Relaxed surfaces of CeGa2 (P6/mmm)

Miller indices refer to the conventional cell with roughly a = 4.3 Å, c = 4.3 Å. A slab's termination, or an adsorbate's site, needn't be the most stable one. Unless it was free, the lattice is the bulk crystal's, which may come from another functional.

A (10-11) slab (4 Ce and 8 Ga atoms, net moment 4.2 μB), relaxed in r2SCAN:
12
Lattice="4.254 0 0 2.127 5.6886 0 0 0 24.9371" pbc="T T F"
Ga 2.127 1.166 7.957
Ce 4.254 3.345 8.207
Ga 4.254 0.139 8.715
Ga 2.127 4.083 10.508
Ce 2.127 0.869 11.124
Ga 4.254 3.392 11.553
Ga 4.254 1.744 13.384
Ce 2.127 4.268 13.813
Ga 2.127 1.053 14.429
Ga 4.254 4.997 16.222
Ce 4.254 1.791 16.73
Ga 2.127 3.97 16.98

A (11-22) slab (14 Ce and 28 Ga atoms, net moment 6.5 μB), relaxed in r2SCAN:
42
Lattice="6.0732 0 0 0 14.7363 0 0 0 26.2063" pbc="T T F"
Ce 3.262 14.733 7.85
Ga 0.465 1.237 8.034
Ga 0.47 13.488 8.022
Ga 4.754 2.466 9.323
Ce 1.637 3.721 9.262
Ce 1.647 11.01 9.261
Ga 4.749 12.27 9.297
Ga 4.912 4.918 9.457
Ga 4.925 9.82 9.458
Ga 3.102 1.249 10.747
Ga 3.218 6.13 10.815
Ce 0.092 7.377 10.776
Ga 3.104 13.474 10.755
Ga 3.242 8.625 10.85
Ce 0.042 14.714 10.943
Ga 1.677 2.456 12.342
Ga 1.65 4.925 12.31
Ga 1.645 9.82 12.314
Ce 4.66 3.653 12.417
Ce 4.685 11.08 12.419
Ga 1.692 12.27 12.366
Ce 3.244 0.031 13.789
Ga 0.139 6.151 13.84
Ce 3.219 7.341 13.787
Ga 0.155 1.229 13.864
Ga 0.186 8.601 13.893
Ga 0.182 13.495 13.896
Ce 1.789 3.706 15.263
Ga 4.663 9.796 15.356
Ce 1.739 11.043 15.43
Ga 4.687 12.29 15.392
Ga 4.802 2.435 15.459
Ga 4.801 4.947 15.451
Ga 2.979 8.6 16.749
Ga 2.993 13.502 16.749
Ga 3.15 1.218 16.883
Ga 3.156 6.151 16.909
Ce 0.184 7.411 16.945
Ce 0.194 14.699 16.945
Ga 1.366 2.447 18.172
Ga 1.361 4.932 18.184
Ce 4.642 3.687 18.357

A (11-20) slab (10 Ce and 20 Ga atoms, net moment 11.5 μB), relaxed in r2SCAN:
30
Lattice="7.3682 0 0 0 8.669 0 0 0 24.088" pbc="T T F"
Ga 4.896 1.733 7.65
Ga 2.462 2.605 7.65
Ga 2.462 6.067 7.65
Ga 4.896 6.939 7.65
Ce 0.109 0.002 7.76
Ce 7.249 4.336 7.76
Ga 1.238 2.09 9.844
Ga 6.121 2.248 9.844
Ga 6.121 6.424 9.844
Ga 1.238 6.582 9.844
Ce 3.635 0.002 9.99
Ce 3.723 4.336 9.99
Ce 0.006 0.002 12.039
Ga 4.931 2.094 12.039
Ga 2.427 2.243 12.039
Ce 7.352 4.336 12.039
Ga 2.427 6.429 12.039
Ga 4.931 6.578 12.039
Ce 3.635 0.002 14.087
Ce 3.723 4.336 14.087
Ga 1.238 2.09 14.234
Ga 6.121 2.248 14.234
Ga 6.121 6.424 14.234
Ga 1.238 6.582 14.234
Ce 0.109 0.002 16.318
Ce 7.249 4.336 16.318
Ga 4.896 1.733 16.428
Ga 2.462 2.605 16.428
Ga 2.462 6.067 16.428
Ga 4.896 6.939 16.428

A (20-21) slab (7 Ce and 14 Ga atoms, net moment 6.8 μB), relaxed in r2SCAN:
21
Lattice="4.254 0 0 2.127 9.4193 0 0 0 26.3169" pbc="T T F"
Ga 4.252 1.076 7.749
Ce 4.253 8.077 8.032
Ga 2.126 5.967 8.448
Ga 4.253 5.113 9.402
Ce 2.126 2.588 9.659
Ga 4.25 0.056 10.058
Ga 4.25 9.073 11.238
Ce 2.126 6.549 11.567
Ga 4.257 4.057 11.657
Ga 2.13 3.542 12.806
Ce 4.254 1.107 13.158
Ga 4.251 8.092 13.511
Ce 4.255 5.085 14.75
Ga 2.124 7.577 14.66
Ga 2.131 2.561 15.079
Ga 4.258 2.158 16.259
Ce 4.255 9.046 16.658
Ga 2.128 6.521 16.915
Ga 4.255 5.667 17.869
Ce 2.128 3.557 18.285
Ga 4.256 1.139 18.568
